Relaxed surfaces of PdAuIn2 (Fm-3m)

Miller indices refer to the conventional cell with roughly a = 6.7 Å. A slab's termination, or an adsorbate's site, needn't be the most stable one. Unless it was free, the lattice is the bulk crystal's, which may come from another functional.

A (110) slab (7 Au, 14 In and 7 Pd atoms), relaxed in r2SCAN:
28
Lattice="4.7279 0 0 0 6.6863 0 0 0 28.5238" pbc="T T F"
In 2.364 1.671 6.925
In 2.364 5.015 6.925
Au 0 3.343 7.082
Pd 0 0 7.31
Au 2.364 0 9.43
In 0 1.702 9.453
In 0 4.984 9.453
Pd 2.364 3.343 9.708
In 2.364 1.628 11.872
Au 0 3.343 11.862
In 2.364 5.058 11.872
Pd 0 0 12.053
Au 2.364 0 14.262
In 0 1.724 14.262
Pd 2.364 3.343 14.262
In 0 4.962 14.262
Pd 0 0 16.471
In 2.364 1.628 16.651
Au 0 3.343 16.662
In 2.364 5.058 16.651
Pd 2.364 3.343 18.816
Au 2.364 0 19.093
In 0 1.702 19.071
In 0 4.984 19.071
Pd 0 0 21.214
Au 0 3.343 21.442
In 2.364 1.671 21.598
In 2.364 5.015 21.598

A (110) slab with Au4In4 beyond the crystal's formula (12 Au, 20 In and 8 Pd atoms), relaxed in r2SCAN:
40
Lattice="6.6863 0 0 0 9.4559 0 0 0 23.7959" pbc="T T F"
Au 0 0 6.767
In 1.646 2.383 6.919
In 5.041 2.383 6.919
In 1.646 7.073 6.919
In 5.041 7.073 6.919
Au 3.343 4.728 7.068
Au 3.343 0 7.243
Pd 0 4.728 7.327
In 1.606 0 9.469
In 5.08 0 9.469
Pd 3.343 2.264 9.49
Au 0 2.427 9.514
In 1.747 4.728 9.47
In 4.94 4.728 9.47
Au 0 7.029 9.514
Pd 3.343 7.192 9.49
Pd 0 0 11.898
Au 3.343 0 11.898
In 1.679 2.363 11.898
In 5.008 2.363 11.898
Pd 0 4.728 11.898
Au 3.343 4.728 11.898
In 1.679 7.093 11.898
In 5.008 7.093 11.898
In 1.606 0 14.327
In 5.08 0 14.327
Pd 3.343 2.264 14.306
Au 0 2.427 14.282
In 1.747 4.728 14.326
In 4.94 4.728 14.326
Au 0 7.029 14.282
Pd 3.343 7.192 14.306
Pd 0 4.728 16.469
Au 3.343 0 16.553
Au 3.343 4.728 16.728
In 1.646 2.383 16.877
In 5.041 2.383 16.877
In 1.646 7.073 16.877
In 5.041 7.073 16.877
Au 0 0 17.029

A (110) slab with Au4In4 beyond the crystal's formula (8 Au, 12 In and 4 Pd atoms), relaxed in r2SCAN:
24
Lattice="4.7279 0 0 0 6.6863 0 0 0 26.1599" pbc="T T F"
Au 0 0 6.744
In 2.364 1.626 6.843
In 2.364 5.06 6.843
Au 0 3.343 7.199
Pd 2.364 3.343 9.196
Au 2.364 0 9.52
In 0 1.668 9.484
In 0 5.018 9.484
In 2.364 1.72 11.833
In 2.364 4.966 11.833
Pd 0 0 11.857
Au 0 3.343 11.986
Au 2.364 0 14.174
In 0 1.623 14.327
Pd 2.364 3.343 14.303
In 0 5.063 14.327
Au 0 3.343 16.64
In 2.364 1.675 16.676
In 2.364 5.012 16.676
Pd 0 0 16.964
Au 2.364 0 18.96
In 0 1.717 19.316
In 0 4.969 19.316
Au 2.364 3.343 19.416

A (110) slab with Au3Pd beyond the crystal's formula (12 Au, 18 In and 10 Pd atoms), relaxed in r2SCAN:
40
Lattice="6.6863 0 0 0 9.4559 0 0 0 23.7959" pbc="T T F"
In 1.848 2.364 6.848
In 1.573 7.092 6.79
In 5.041 7.092 6.875
Au 3.259 4.883 7.108
Au 3.259 9.301 7.108
Pd 0.171 4.733 7.353
Pd 0.171 9.451 7.353
Au 4.672 2.364 7.523
Au 0.285 2.364 9.236
In 5 0.103 9.378
In 5 4.625 9.378
Au 6.572 7.092 9.375
In 1.729 4.822 9.536
In 1.729 9.362 9.536
Pd 3.4 7.092 9.841
Pd 3.222 2.364 9.985
In 5.21 7.092 11.847
Pd 0 0 11.898
Au 3.343 0 11.898
In 1.476 2.364 11.949
In 5.137 2.364 11.878
Pd 0 4.728 11.898
Au 3.343 4.728 11.898
In 1.55 7.092 11.918
Pd 3.465 7.092 13.811
Pd 3.286 2.364 13.954
In 4.958 0.094 14.26
In 4.958 4.634 14.26
Au 0.115 2.364 14.421
In 1.686 4.831 14.418
In 1.686 9.353 14.418
Au 6.401 7.092 14.56
Au 2.014 7.092 16.273
Pd 6.515 0.005 16.443
Pd 6.515 4.723 16.443
Au 3.427 0.155 16.688
Au 3.427 4.573 16.688
In 1.645 2.364 16.921
In 4.838 7.092 16.948
In 5.114 2.364 17.006

A (110) slab with Au2In4 beyond the crystal's formula (7 Au, 14 In and 5 Pd atoms), relaxed in r2SCAN:
26
Lattice="4.7279 0 0 0 6.6863 0 0 0 28.5238" pbc="T T F"
In 2.364 1.674 6.929
In 2.364 5.012 6.929
Au 0 3.343 7.156
Au 2.364 0 9.381
In 0 1.633 9.378
In 0 5.053 9.378
Pd 2.364 3.343 9.762
Au 0 3.343 11.76
In 2.364 1.622 11.877
In 2.364 5.065 11.877
Pd 0 0 12.044
Au 2.364 0 14.262
In 0 1.745 14.262
Pd 2.364 3.343 14.262
In 0 4.942 14.262
Pd 0 0 16.48
In 2.364 1.622 16.647
In 2.364 5.065 16.647
Au 0 3.343 16.764
Pd 2.364 3.343 18.762
Au 2.364 0 19.142
In 0 1.633 19.146
In 0 5.053 19.146
Au 0 3.343 21.368
In 2.364 1.674 21.594
In 2.364 5.012 21.594

A (110) slab with Au6In12 beyond the crystal's formula (12 Au, 24 In and 6 Pd atoms), relaxed in r2SCAN:
42
Lattice="4.7279 0 0 0 13.3726 0 0 0 26.1599" pbc="T T F"
In 2.364 1.691 6.924
In 2.364 5.051 6.869
In 2.364 8.341 6.961
In 2.364 11.794 7.038
Au 0 3.362 7.079
Au 0 10.094 7.326
In 0 1.701 9.381
In 0 4.966 9.372
Au 2.364 6.585 9.375
In 0 8.247 9.363
Au 2.364 0.114 9.47
In 0 11.864 9.472
Pd 2.364 3.274 9.849
Au 0 10.049 11.626
In 2.364 8.316 11.712
Au 0 3.299 11.8
Pd 0 6.667 11.776
In 2.364 11.79 11.795
In 2.364 5.052 11.969
In 2.364 1.62 12.066
Pd 0 0.009 12.268
Pd 2.364 10.021 13.892
In 0 8.409 14.094
In 0 4.978 14.191
In 0 1.713 14.448
Pd 2.364 3.363 14.384
Au 2.364 6.73 14.359
In 0 11.612 14.365
Au 2.364 13.354 14.534
Pd 0 6.755 16.311
Au 0 9.916 16.69
In 2.364 11.538 16.688
In 2.364 1.783 16.797
Au 0 3.445 16.785
In 2.364 5.064 16.788
In 2.364 8.329 16.778
Au 2.364 13.308 18.834
Au 2.364 6.668 19.08
In 0 11.608 19.122
In 0 1.688 19.199
In 0 8.339 19.236
In 0 4.979 19.291
